Relaxed structures from a DFT study of H on Te's site in free-standing monolayer 2H-MoTe2

They can include metastable forms and reference structures, such as a clean host or a free molecule. Learned potentials proposed many of the starting structures, and made any amorphous part.

A slab (HMo36Te71, net moment 1 μB), relaxed in HSE06:
108
Lattice="21.0747 0 0 -10.5374 18.2512 0 0 0 20" pbc="T T F"
Te 0.012 2.024 8.052
Te 3.504 2.04 8.283
Te 7.024 2.033 8.344
Te 17.594 2.052 8.295
Te -1.761 5.029 8.302
Te 1.767 5.079 8.25
Te 5.274 5.077 8.328
Te 15.807 5.069 8.342
Te -0.005 8.119 8.321
Te 3.518 8.112 8.342
Te 1.757 11.156 8.348
Te -7.033 14.196 8.347
Te 3.511 14.195 8.348
Te 7.03 14.193 8.345
Te 10.534 14.189 8.332
Te -8.806 17.243 8.294
Te -5.267 17.235 8.318
Te 5.262 17.238 8.322
Te 8.785 17.228 8.255
Te 10.542 2.034 8.364
Te 14.061 2.038 8.352
Te 8.784 5.073 8.367
Te 12.296 5.073 8.37
Te -3.515 8.098 8.352
Te 7.03 8.115 8.36
Te 10.54 8.111 8.372
Te 14.049 8.109 8.371
Te -5.273 11.149 8.365
Te 8.782 11.15 8.362
Te -1.762 11.154 8.353
Te 5.272 11.153 8.357
Te 12.292 11.151 8.369
Te -3.517 14.194 8.355
Te -0.002 14.197 8.353
Te -1.757 17.241 8.354
Te 1.754 17.242 8.352
Mo -0.075 0.13 9.98
Mo -1.6 2.937 10.016
Mo 1.627 3.04 9.968
Mo 3.491 0.012 10.071
Mo 7.006 0.003 10.126
Mo 10.538 0.004 10.143
Mo 14.064 0.005 10.127
Mo 17.601 0.017 10.063
Mo 8.774 3.041 10.146
Mo 12.308 3.043 10.15
Mo 15.852 3.045 10.12
Mo 5.242 3.054 10.104
Mo 0.005 6.046 10.065
Mo 17.579 6.044 10.121
Mo 3.49 6.055 10.102
Mo 7.013 6.085 10.141
Mo -1.753 9.112 10.128
Mo 1.751 9.114 10.121
Mo 5.267 9.121 10.141
Mo -7.029 12.177 10.148
Mo -3.515 12.166 10.144
Mo 0 12.165 10.137
Mo 3.514 12.168 10.138
Mo 7.03 12.173 10.143
Mo 10.53 12.179 10.145
Mo -5.28 15.225 10.128
Mo -1.76 15.212 10.14
Mo 1.759 15.212 10.137
Mo 5.277 15.22 10.122
Mo 8.796 15.247 10.107
Mo 12.266 15.227 10.109
Mo 10.539 6.085 10.159
Mo 14.065 6.074 10.153
Mo -5.262 9.114 10.151
Mo 8.781 9.126 10.156
Mo 12.293 9.124 10.16
H -0.005 1.995 10.781
Te 3.377 2.055 11.817
Te -1.684 4.95 11.844
Te -8.874 17.348 11.819
Te 6.98 2.032 11.91
Te 10.538 2.029 11.931
Te 14.095 2.028 11.916
Te 17.698 2.02 11.852
Te 1.699 4.977 11.856
Te 5.236 5.057 11.908
Te 8.767 5.066 11.934
Te 12.304 5.065 11.941
Te 15.839 5.05 11.928
Te -3.49 8.074 11.917
Te 0.001 8.059 11.888
Te 3.494 8.077 11.904
Te 7.014 8.108 11.935
Te 10.536 8.112 11.948
Te 14.059 8.105 11.941
Te -1.754 11.14 11.921
Te 1.755 11.139 11.917
Te -5.269 11.154 11.933
Te 5.268 11.155 11.926
Te 8.779 11.164 11.937
Te 12.29 11.167 11.936
Te -7.05 14.234 11.913
Te -3.527 14.206 11.921
Te 0 14.196 11.923
Te 3.525 14.204 11.918
Te 7.046 14.23 11.906
Te 10.531 14.23 11.915
Te -1.772 17.246 11.92
Te 1.77 17.243 11.92
Te -5.316 17.265 11.899
Te 5.316 17.264 11.887
Te 8.829 17.337 11.864

A slab (HMo36Te71, charge -1, net moment 2 μB), relaxed in r2SCAN+rVV10:
108
Lattice="21.2375 0 0 -10.6187 18.3922 0 0 0 20" pbc="T T F"
Te 0.001 2.043 8.035
Te 3.543 2.046 8.273
Te 7.079 2.046 8.348
Te 14.158 2.046 8.348
Te 17.695 2.046 8.273
Te -1.773 5.111 8.272
Te 1.773 5.109 8.271
Te 5.312 5.111 8.333
Te 15.926 5.11 8.333
Te 0.001 8.19 8.318
Te 10.62 14.305 8.337
Te -8.85 17.369 8.273
Te -5.294 17.361 8.318
Te 5.296 17.361 8.318
Te 8.851 17.37 8.274
Te 10.619 2.046 8.365
Te 8.849 5.111 8.372
Te 12.388 5.111 8.372
Te -3.541 8.173 8.352
Te 3.541 8.172 8.353
Te 7.08 8.176 8.373
Te 10.619 8.177 8.378
Te 14.157 8.176 8.372
Te -5.311 11.24 8.368
Te -1.771 11.244 8.357
Te 1.772 11.244 8.357
Te 5.312 11.239 8.369
Te 8.85 11.241 8.374
Te 12.388 11.241 8.375
Te -7.082 14.307 8.353
Te -3.536 14.301 8.356
Te 0.001 14.305 8.359
Te 3.537 14.3 8.356
Te 7.082 14.306 8.354
Te -1.764 17.369 8.356
Te 1.766 17.369 8.356
Mo 0.002 0.132 9.972
Mo -1.661 3.003 9.968
Mo 1.66 3.002 9.969
Mo 3.532 0.003 10.073
Mo 17.706 0.003 10.074
Mo 5.279 3.068 10.113
Mo 15.958 3.067 10.113
Mo 0.001 6.122 10.075
Mo 3.524 6.097 10.114
Mo 17.713 6.099 10.114
Mo -1.76 9.189 10.136
Mo 1.76 9.189 10.137
Mo -5.308 15.337 10.136
Mo 5.308 15.337 10.137
Mo -8.867 15.359 10.118
Mo 8.868 15.359 10.117
Mo -3.549 18.39 10.134
Mo 3.551 18.39 10.135
Mo 10.619 0 10.153
Mo 8.842 3.062 10.156
Mo 12.396 3.061 10.156
Mo 7.065 6.124 10.155
Mo 10.618 6.132 10.169
Mo 14.172 6.125 10.155
Mo -5.303 9.192 10.158
Mo 5.303 9.192 10.159
Mo 8.85 9.198 10.171
Mo 12.389 9.197 10.171
Mo -7.08 12.271 10.159
Mo -3.538 12.262 10.155
Mo 0 12.261 10.152
Mo 3.539 12.262 10.156
Mo 7.081 12.27 10.16
Mo 10.619 12.279 10.158
Mo -1.77 15.327 10.151
Mo 1.771 15.326 10.151
H 0.012 2.018 10.75
Te 3.406 2.048 11.843
Te 17.832 2.049 11.844
Te -1.705 4.988 11.847
Te 1.704 4.986 11.847
Te -8.92 17.492 11.847
Te 8.921 17.492 11.847
Te 7.034 2.043 11.924
Te 10.619 2.042 11.948
Te 14.203 2.043 11.925
Te 5.272 5.087 11.928
Te 15.966 5.087 11.927
Te -3.515 8.134 11.924
Te 0 8.127 11.913
Te 3.515 8.132 11.925
Te -5.307 11.241 11.95
Te -1.767 11.226 11.941
Te 1.768 11.226 11.941
Te -7.1 14.348 11.926
Te -3.548 14.314 11.941
Te 0 14.305 11.945
Te 3.549 14.314 11.942
Te 7.101 14.348 11.926
Te 10.619 14.352 11.931
Te -5.347 17.394 11.911
Te -1.782 17.376 11.938
Te 1.783 17.376 11.938
Te 5.348 17.394 11.911
Te 8.836 5.102 11.952
Te 12.402 5.102 11.951
Te 7.067 8.166 11.954
Te 10.619 8.175 11.965
Te 14.171 8.166 11.954
Te 5.308 11.241 11.951
Te 8.85 11.256 11.956
Te 12.388 11.256 11.955

A slab (HMo36Te71, charge -1), relaxed in r2SCAN+rVV10:
108
Lattice="21.2375 0 0 -10.6187 18.3922 0 0 0 20" pbc="T T F"
Te 0.016 2.053 8.023
Te 17.684 2.04 8.265
Te 3.565 2.051 8.252
Te 1.789 5.126 8.253
Te 5.327 5.119 8.326
Te -0.006 8.172 8.324
Te -5.314 17.366 8.323
Te 5.28 17.353 8.322
Te 8.839 17.36 8.265
Te 7.083 2.047 8.357
Te 10.621 2.046 8.373
Te 14.161 2.048 8.364
Te -1.762 5.019 8.359
Te 8.859 5.113 8.378
Te 12.395 5.112 8.383
Te 15.937 5.101 8.357
Te -3.536 8.16 8.36
Te 3.544 8.176 8.356
Te 7.087 8.182 8.379
Te 10.627 8.179 8.392
Te 14.166 8.171 8.396
Te -5.315 11.237 8.385
Te -1.777 11.232 8.374
Te 1.766 11.236 8.362
Te 5.313 11.24 8.373
Te 8.854 11.245 8.383
Te 12.389 11.248 8.397
Te -7.09 14.316 8.36
Te -3.55 14.303 8.374
Te -0.01 14.299 8.365
Te 3.527 14.294 8.358
Te 7.085 14.306 8.364
Te 10.616 14.318 8.357
Te -8.923 17.423 8.361
Te -1.775 17.369 8.362
Te 1.754 17.365 8.358
Mo 1.7 3.023 9.937
Mo 21.038 0.221 10.016
Mo 19.559 2.784 10.015
Mo 17.701 0.002 10.07
Mo 3.546 0.055 10.082
Mo 15.978 3.048 10.133
Mo 5.277 3.081 10.112
Mo 0.049 6.108 10.082
Mo 3.537 6.096 10.112
Mo 17.706 6.106 10.134
Mo 1.755 9.181 10.141
Mo 5.301 15.329 10.14
Mo 12.371 15.347 10.134
Mo 8.859 15.38 10.133
Mo -3.559 18.386 10.141
Mo 3.537 18.384 10.139
Mo 10.612 -0.001 10.159
Mo 8.845 3.064 10.162
Mo 12.396 3.064 10.167
Mo 7.074 6.128 10.158
Mo 10.625 6.132 10.18
Mo 14.176 6.111 10.175
Mo -5.289 9.188 10.177
Mo -1.762 9.169 10.151
Mo 5.306 9.194 10.163
Mo 8.853 9.202 10.181
Mo 12.393 9.199 10.187
Mo -7.076 12.284 10.177
Mo -3.544 12.259 10.169
Mo -0.001 12.257 10.159
Mo 3.535 12.257 10.159
Mo 7.081 12.269 10.167
Mo 10.61 12.287 10.175
Mo -5.329 15.348 10.151
Mo -1.774 15.329 10.159
Mo 1.762 15.322 10.154
H 0.229 2.173 10.79
Te -1.692 4.909 11.797
Te -8.983 17.539 11.796
Te 7.029 2.046 11.924
Te 14.2 2.035 11.932
Te 17.805 1.984 11.917
Te 3.406 2.075 11.853
Te 1.731 4.976 11.851
Te 5.282 5.093 11.93
Te 15.975 5.075 11.948
Te 0.005 8.108 11.924
Te 3.517 8.13 11.925
Te -1.767 11.217 11.948
Te 1.765 11.217 11.945
Te -3.558 14.319 11.947
Te 3.541 14.308 11.944
Te 7.093 14.346 11.932
Te 10.613 14.364 11.948
Te -5.364 17.408 11.924
Te -1.792 17.378 11.945
Te 1.772 17.37 11.944
Te 5.335 17.386 11.907
Te 8.851 17.493 11.918
Te 10.616 2.04 11.956
Te 8.839 5.103 11.96
Te 12.402 5.099 11.969
Te -3.507 8.128 11.954
Te 7.068 8.169 11.959
Te 10.621 8.176 11.977
Te 14.177 8.163 11.967
Te -5.307 11.241 11.967
Te 5.304 11.24 11.956
Te 8.847 11.257 11.969
Te 12.388 11.262 11.967
Te -0.006 14.302 11.951
Te -7.103 14.357 11.955

A slab (HMo36Te71, charge -1), relaxed in r2SCAN+rVV10:
108
Lattice="21.2375 0 0 -10.6187 18.3922 0 0 0 20" pbc="T T F"
Te -0.017 2.05 8.079
Te 3.555 2.032 8.224
Te 17.656 2.059 8.19
Te -1.805 5.151 8.18
Te -8.827 17.358 8.221
Te 7.081 2.044 8.31
Te 10.614 2.046 8.318
Te 14.142 2.049 8.291
Te 1.751 5.032 8.3
Te 5.295 5.094 8.314
Te 8.837 5.112 8.33
Te 12.372 5.115 8.32
Te 15.904 5.123 8.27
Te 3.531 8.147 8.319
Te -3.552 8.189 8.292
Te 0.001 8.183 8.267
Te 7.069 8.169 8.345
Te 10.606 8.181 8.338
Te 14.145 8.186 8.318
Te -5.313 11.244 8.316
Te -1.766 11.244 8.303
Te 1.779 11.234 8.319
Te 5.316 11.236 8.338
Te 8.848 11.249 8.344
Te 12.381 11.247 8.329
Te -7.077 14.302 8.308
Te -3.526 14.298 8.303
Te 0.012 14.301 8.31
Te 3.552 14.303 8.32
Te 7.098 14.324 8.32
Te 10.626 14.321 8.313
Te -5.28 17.354 8.282
Te -1.755 17.366 8.303
Te 1.773 17.369 8.306
Te 5.31 17.371 8.273
Te 8.907 17.419 8.294
Mo -1.761 3.082 9.863
Mo 3.535 0.001 10.035
Mo 0.18 0.142 9.994
Mo 17.691 0.056 10.031
Mo 1.723 2.831 9.999
Mo 15.939 3.075 10.05
Mo -0.063 6.122 10.026
Mo 17.699 6.116 10.049
Mo 14.171 0.003 10.083
Mo 5.273 3.034 10.09
Mo 8.841 3.064 10.114
Mo 12.389 3.065 10.105
Mo 3.516 6.083 10.093
Mo 7.06 6.11 10.125
Mo 10.607 6.132 10.125
Mo 14.153 6.136 10.098
Mo -5.311 9.198 10.103
Mo -1.763 9.191 10.081
Mo 1.756 9.175 10.098
Mo 5.29 9.183 10.127
Mo 8.842 9.2 10.135
Mo 12.383 9.204 10.124
Mo -7.081 12.269 10.113
Mo -3.534 12.261 10.103
Mo 0.001 12.259 10.104
Mo 3.543 12.262 10.118
Mo 7.081 12.283 10.127
Mo 10.627 12.286 10.124
Mo -5.299 15.323 10.09
Mo -1.762 15.325 10.1
Mo 1.777 15.329 10.105
Mo -8.838 15.371 10.089
Mo 5.323 15.351 10.1
Mo 8.88 15.369 10.093
Mo -3.53 18.386 10.091
Mo 0.005 18.39 10.104
H 0.54 1.717 10.946
Te 17.822 2.092 11.793
Te 1.661 4.932 11.772
Te -1.746 4.992 11.803
Te 8.955 17.544 11.776
Te 3.469 1.992 11.876
Te 7.055 2.031 11.889
Te 10.624 2.04 11.9
Te 14.2 2.05 11.873
Te 5.263 5.071 11.9
Te 8.836 5.099 11.917
Te 12.397 5.105 11.902
Te 15.95 5.098 11.86
Te -3.523 8.139 11.868
Te -0.015 8.119 11.867
Te 3.501 8.122 11.898
Te 7.06 8.162 11.917
Te 10.616 8.176 11.921
Te 14.166 8.171 11.903
Te -5.303 11.239 11.899
Te -1.766 11.221 11.889
Te 1.765 11.221 11.896
Te 5.307 11.241 11.914
Te 8.85 11.261 11.918
Te 12.392 11.255 11.915
Te -7.08 14.331 11.888
Te -3.535 14.306 11.892
Te 0.007 14.303 11.896
Te 3.556 14.321 11.898
Te 7.107 14.363 11.898
Te 10.63 14.36 11.899
Te -5.326 17.38 11.86
Te -1.767 17.368 11.893
Te 1.791 17.38 11.89
Te 5.356 17.415 11.867
Te -8.838 17.452 11.875

A slab (HMo36Te71, charge -1), relaxed in HSE06:
108
Lattice="21.0747 0 0 -10.5374 18.2512 0 0 0 20" pbc="T T F"
Te 0.01 2.035 8.039
Te 3.537 2.035 8.26
Te 17.55 2.024 8.266
Te 1.775 5.086 8.261
Te 5.288 5.081 8.325
Te -0.004 8.11 8.325
Te -5.271 17.234 8.324
Te 5.239 17.22 8.321
Te 8.771 17.229 8.266
Te 7.028 2.032 8.359
Te 10.541 2.032 8.371
Te 14.057 2.035 8.366
Te -1.746 4.982 8.368
Te 8.794 5.075 8.376
Te 12.302 5.073 8.381
Te 15.818 5.063 8.358
Te -3.507 8.097 8.362
Te 3.518 8.112 8.358
Te 7.035 8.12 8.376
Te 10.547 8.117 8.389
Te 14.059 8.108 8.397
Te -1.763 11.145 8.375
Te -5.273 11.151 8.385
Te 1.753 11.15 8.361
Te 5.274 11.155 8.37
Te 8.788 11.159 8.38
Te 12.295 11.163 8.397
Te -7.035 14.207 8.362
Te -3.523 14.194 8.375
Te -0.009 14.19 8.362
Te 3.502 14.184 8.356
Te 7.034 14.198 8.366
Te 10.537 14.209 8.357
Te -1.76 17.236 8.36
Te 1.741 17.233 8.356
Te -8.853 17.292 8.369
Mo 1.686 2.999 9.94
Mo 20.873 0.208 10.016
Mo 19.397 2.766 10.016
Mo 10.532 0 10.15
Mo 17.562 0 10.065
Mo 3.526 0.055 10.081
Mo 15.861 3.027 10.128
Mo 5.238 3.062 10.107
Mo 3.516 6.048 10.107
Mo 0.052 6.067 10.082
Mo 7.023 6.082 10.149
Mo 17.567 6.059 10.132
Mo -1.746 9.098 10.145
Mo 1.742 9.113 10.134
Mo 3.51 12.163 10.149
Mo -5.287 15.232 10.145
Mo 1.749 15.205 10.144
Mo 5.26 15.212 10.131
Mo 12.275 15.226 10.131
Mo 8.796 15.265 10.128
Mo -3.53 18.244 10.134
Mo 3.511 18.243 10.131
Mo 8.781 3.042 10.153
Mo 12.301 3.043 10.158
Mo 10.546 6.087 10.171
Mo 14.067 6.062 10.167
Mo -5.248 9.119 10.17
Mo 5.268 9.125 10.153
Mo 8.788 9.132 10.171
Mo 12.298 9.128 10.178
Mo -7.02 12.19 10.17
Mo -3.517 12.165 10.162
Mo 0.001 12.164 10.151
Mo 7.03 12.173 10.158
Mo 10.527 12.194 10.167
Mo -1.758 15.212 10.151
H 0.204 2.143 10.786
Te 3.385 2.061 11.844
Te -1.68 4.879 11.788
Te 1.722 4.942 11.842
Te -8.909 17.4 11.786
Te 6.978 2.032 11.908
Te 10.537 2.025 11.94
Te 14.093 2.021 11.915
Te 17.665 1.965 11.909
Te 15.851 5.038 11.937
Te 5.247 5.057 11.918
Te 8.773 5.065 11.943
Te -3.48 8.068 11.941
Te 0.007 8.051 11.914
Te 3.493 8.069 11.908
Te 7.017 8.107 11.942
Te -1.752 11.133 11.932
Te 1.754 11.134 11.929
Te 5.266 11.154 11.939
Te -7.047 14.246 11.941
Te -3.528 14.21 11.932
Te -0.004 14.193 11.935
Te 3.514 14.198 11.927
Te 7.04 14.236 11.915
Te 10.533 14.251 11.937
Te -1.775 17.245 11.93
Te 1.759 17.237 11.927
Te -5.317 17.273 11.914
Te 5.291 17.25 11.893
Te 8.778 17.358 11.909
Te 12.307 5.06 11.954
Te 10.541 8.114 11.961
Te 14.068 8.1 11.951
Te -5.266 11.155 11.953
Te 8.779 11.17 11.954
Te 12.293 11.176 11.951

A slab (HMo36Te71, charge -1), relaxed in HSE06:
108
Lattice="21.0747 0 0 -10.5374 18.2512 0 0 0 20" pbc="T T F"
Te -0.025 2.043 8.094
Te 3.518 2.018 8.246
Te 17.515 2.022 8.203
Te -1.775 5.115 8.202
Te 1.754 5.062 8.248
Te -8.769 17.235 8.244
Te 8.788 17.244 8.25
Te 7.019 2.028 8.313
Te 10.527 2.03 8.326
Te 14.026 2.028 8.3
Te 5.259 5.071 8.308
Te 8.769 5.073 8.332
Te 12.278 5.075 8.323
Te 15.792 5.078 8.298
Te -3.524 8.132 8.3
Te -0.001 8.123 8.3
Te 3.508 8.108 8.321
Te 7.017 8.115 8.335
Te 10.526 8.118 8.338
Te 14.038 8.122 8.323
Te -5.275 11.161 8.326
Te -1.756 11.16 8.317
Te 1.758 11.157 8.323
Te 5.267 11.155 8.34
Te 8.774 11.159 8.336
Te 12.285 11.162 8.331
Te -7.028 14.2 8.314
Te -3.505 14.19 8.316
Te 0.003 14.194 8.324
Te 3.51 14.193 8.323
Te 7.026 14.201 8.32
Te 10.532 14.203 8.308
Te -5.24 17.22 8.275
Te -1.748 17.234 8.316
Te 1.751 17.234 8.317
Te 5.26 17.233 8.301
Mo 19.31 3.049 9.903
Mo 17.583 0.021 10.044
Mo 0.023 0.099 9.963
Mo 1.678 2.979 9.963
Mo -0.007 6.056 10.043
Mo -7.002 18.235 10.036
Mo 10.537 -0.001 10.107
Mo 14.047 0.006 10.091
Mo 5.241 3.039 10.077
Mo 8.768 3.04 10.11
Mo 12.291 3.044 10.105
Mo 15.811 3.03 10.057
Mo -3.499 6.085 10.058
Mo 3.482 6.056 10.082
Mo 7.006 6.082 10.113
Mo 10.528 6.085 10.118
Mo 14.042 6.088 10.098
Mo -1.763 9.126 10.091
Mo 1.75 9.124 10.1
Mo 5.258 9.119 10.119
Mo 8.771 9.131 10.124
Mo 12.287 9.134 10.118
Mo 15.803 9.127 10.105
Mo -7.031 12.18 10.11
Mo -3.511 12.169 10.107
Mo -0.001 12.165 10.109
Mo 3.506 12.171 10.117
Mo 7.025 12.181 10.119
Mo 10.531 12.184 10.113
Mo -8.794 15.236 10.077
Mo -5.262 15.216 10.091
Mo -1.755 15.209 10.106
Mo 1.758 15.212 10.11
Mo 5.268 15.216 10.1
Mo 8.791 15.249 10.081
Mo -3.516 18.243 10.091
H 0.499 1.735 10.833
Te 3.409 2.015 11.814
Te 17.656 2.048 11.802
Te -1.726 4.98 11.803
Te 1.686 4.953 11.82
Te 15.83 5.056 11.848
Te -8.821 17.332 11.817
Te 8.851 17.357 11.817
Te 6.985 2.023 11.876
Te 10.532 2.029 11.892
Te 14.077 2.035 11.873
Te 5.228 5.049 11.878
Te 8.763 5.065 11.899
Te 12.297 5.069 11.894
Te -3.505 8.086 11.873
Te -0.009 8.068 11.857
Te 3.485 8.074 11.884
Te 7.01 8.106 11.906
Te 10.532 8.115 11.905
Te 14.052 8.109 11.894
Te -1.758 11.142 11.89
Te 1.75 11.143 11.897
Te -5.272 11.157 11.892
Te 5.264 11.156 11.9
Te 8.779 11.17 11.906
Te 12.289 11.171 11.899
Te -7.041 14.232 11.875
Te -3.519 14.2 11.888
Te 0 14.196 11.893
Te 3.519 14.206 11.896
Te 7.044 14.238 11.885
Te 10.535 14.241 11.879
Te -5.288 17.248 11.869
Te -1.764 17.241 11.888
Te 1.766 17.245 11.89
Te 5.303 17.268 11.857

A slab (HMo36Te71, charge -2, net moment 1 μB), relaxed in r2SCAN+rVV10:
108
Lattice="21.2375 0 0 -10.6187 18.3922 0 0 0 20" pbc="T T F"
Te 0.024 2.055 8.078
Te 3.602 2.05 8.183
Te -1.761 5.107 8.231
Te 1.791 5.14 8.209
Te 8.787 17.328 8.187
Te 7.102 2.042 8.304
Te 10.628 2.041 8.324
Te 14.164 2.033 8.304
Te 17.718 2.013 8.284
Te 5.325 5.117 8.288
Te 8.862 5.112 8.325
Te 12.403 5.106 8.341
Te 15.946 5.093 8.309
Te -3.536 8.164 8.325
Te 0.001 8.192 8.28
Te 3.546 8.189 8.296
Te 7.087 8.183 8.332
Te 10.628 8.178 8.342
Te 14.167 8.171 8.336
Te -5.316 11.242 8.334
Te -1.778 11.241 8.315
Te 1.763 11.245 8.315
Te 5.307 11.239 8.325
Te 8.852 11.245 8.33
Te 12.389 11.249 8.347
Te -7.095 14.325 8.31
Te -3.545 14.301 8.322
Te -0.01 14.299 8.315
Te 3.52 14.289 8.307
Te 7.069 14.299 8.329
Te 10.612 14.317 8.304
Te 5.262 17.339 8.27
Te -8.904 17.431 8.299
Te -5.294 17.362 8.267
Te -1.765 17.363 8.305
Te 1.755 17.358 8.317
Mo 1.792 3.038 9.878
Mo 3.585 0.057 10.029
Mo 21.002 0.105 9.955
Mo -1.64 3.032 9.974
Mo 0.006 6.129 10.035
Mo 7.066 18.294 10.041
Mo 12.406 3.049 10.117
Mo 15.943 3.044 10.082
Mo 5.301 3.064 10.061
Mo 8.857 3.065 10.111
Mo -3.501 6.088 10.086
Mo 3.533 6.13 10.058
Mo 7.083 6.129 10.107
Mo 10.624 6.13 10.129
Mo 14.188 6.123 10.121
Mo -5.305 9.192 10.124
Mo -1.755 9.196 10.1
Mo 1.767 9.194 10.091
Mo 5.3 9.195 10.113
Mo 8.856 9.206 10.129
Mo 12.399 9.194 10.133
Mo -7.077 12.29 10.122
Mo -3.539 12.258 10.117
Mo -0.011 12.259 10.11
Mo 3.531 12.261 10.113
Mo 7.077 12.254 10.12
Mo 10.606 12.286 10.121
Mo -5.32 15.345 10.096
Mo -1.771 15.329 10.108
Mo 1.761 15.311 10.109
Mo 5.271 15.327 10.097
Mo 8.854 15.372 10.086
Mo 12.362 15.359 10.079
Mo -3.539 18.377 10.087
Mo -0.008 18.384 10.11
Mo 3.535 18.38 10.096
H -0.543 1.689 10.861
Te -8.971 17.559 11.735
Te 17.823 2.01 11.787
Te 3.439 2.07 11.817
Te -1.679 4.999 11.841
Te 1.725 4.984 11.787
Te 7.048 2.038 11.874
Te 10.622 2.036 11.904
Te 14.197 2.027 11.896
Te 5.279 5.094 11.865
Te 8.842 5.102 11.91
Te 12.411 5.096 11.907
Te 15.982 5.07 11.89
Te -3.509 8.132 11.886
Te 0.01 8.131 11.869
Te 3.517 8.139 11.884
Te 7.07 8.169 11.905
Te 10.624 8.175 11.922
Te 14.177 8.163 11.921
Te -5.311 11.246 11.912
Te -1.771 11.227 11.906
Te 1.761 11.224 11.896
Te 5.3 11.236 11.908
Te 8.849 11.256 11.92
Te 12.388 11.263 11.909
Te -3.557 14.318 11.894
Te -0.01 14.3 11.904
Te 3.53 14.3 11.907
Te 7.081 14.335 11.876
Te -7.11 14.368 11.893
Te 10.616 14.363 11.893
Te -5.344 17.401 11.87
Te -1.785 17.373 11.9
Te 1.768 17.364 11.894
Te 5.311 17.367 11.884
Te 8.841 17.439 11.891

A slab (HMo36Te71, charge -2, net moment 1 μB), relaxed in r2SCAN+rVV10:
108
Lattice="21.2375 0 0 -10.6187 18.3922 0 0 0 20" pbc="T T F"
Te 0.004 2.039 8.033
Te 3.539 2.047 8.278
Te 17.702 2.044 8.281
Te -1.769 5.105 8.281
Te 1.774 5.106 8.273
Te 5.31 5.107 8.344
Te 15.931 5.108 8.344
Te 0.001 8.19 8.325
Te 10.621 14.305 8.344
Te -8.851 17.367 8.278
Te -5.297 17.364 8.328
Te 5.297 17.362 8.326
Te 8.852 17.367 8.274
Te 7.078 2.045 8.355
Te 10.617 2.046 8.376
Te 14.162 2.046 8.36
Te 8.849 5.108 8.383
Te 12.39 5.108 8.384
Te -3.54 8.172 8.358
Te 3.54 8.168 8.358
Te 7.08 8.173 8.382
Te 10.62 8.174 8.39
Te 14.16 8.174 8.383
Te -5.312 11.241 8.375
Te -1.771 11.244 8.365
Te 1.773 11.243 8.364
Te 5.314 11.237 8.38
Te 8.85 11.239 8.381
Te 12.389 11.24 8.384
Te -7.08 14.305 8.354
Te -3.538 14.303 8.365
Te 0 14.306 8.367
Te 3.538 14.301 8.364
Te 7.085 14.307 8.36
Te -1.766 17.371 8.364
Te 1.766 17.37 8.365
Mo -0.002 0.13 9.971
Mo -1.644 2.992 9.974
Mo 1.652 3.001 9.972
Mo 3.526 0.009 10.078
Mo 7.068 0.001 10.142
Mo 17.712 -0.001 10.078
Mo 5.276 3.059 10.119
Mo 15.968 3.063 10.12
Mo -3.518 6.101 10.12
Mo 0.009 6.118 10.077
Mo 3.518 6.095 10.119
Mo -1.762 9.187 10.14
Mo 1.762 9.188 10.14
Mo -5.317 15.336 10.141
Mo 5.312 15.338 10.141
Mo -8.859 15.356 10.119
Mo 8.87 15.363 10.12
Mo 3.552 18.389 10.141
Mo 10.618 0 10.161
Mo 8.837 3.058 10.164
Mo 12.396 3.058 10.164
Mo 7.063 6.122 10.162
Mo 10.62 6.128 10.177
Mo 14.176 6.121 10.162
Mo -5.299 9.195 10.164
Mo 5.3 9.184 10.164
Mo 8.847 9.197 10.177
Mo 12.391 9.196 10.177
Mo -7.078 12.276 10.164
Mo -3.54 12.262 10.16
Mo 0.001 12.261 10.156
Mo 3.538 12.263 10.16
Mo 7.085 12.275 10.164
Mo 10.618 12.279 10.163
Mo -1.771 15.328 10.157
Mo 1.771 15.326 10.157
H 0.004 2.048 10.745
Te 3.398 2.049 11.848
Te 17.842 2.045 11.846
Te -1.7 4.984 11.845
Te -8.923 17.488 11.848
Te 7.031 2.042 11.932
Te 14.208 2.043 11.928
Te 1.704 4.985 11.852
Te 5.268 5.083 11.928
Te 15.972 5.085 11.93
Te -3.514 8.134 11.928
Te 0.001 8.125 11.912
Te 3.513 8.129 11.927
Te -1.767 11.225 11.941
Te 1.768 11.224 11.942
Te 5.309 11.239 11.949
Te -7.101 14.347 11.933
Te -3.551 14.315 11.942
Te 0 14.305 11.947
Te 3.552 14.314 11.943
Te 7.105 14.35 11.928
Te 10.622 14.353 11.93
Te -5.352 17.396 11.911
Te -1.784 17.376 11.943
Te 1.784 17.376 11.942
Te 5.352 17.394 11.914
Te 8.924 17.489 11.853
Te 10.617 2.041 11.953
Te 8.835 5.1 11.956
Te 12.404 5.1 11.956
Te 7.066 8.165 11.957
Te 10.619 8.174 11.967
Te 14.175 8.166 11.956
Te -5.307 11.243 11.953
Te 8.851 11.255 11.959
Te 12.39 11.257 11.956
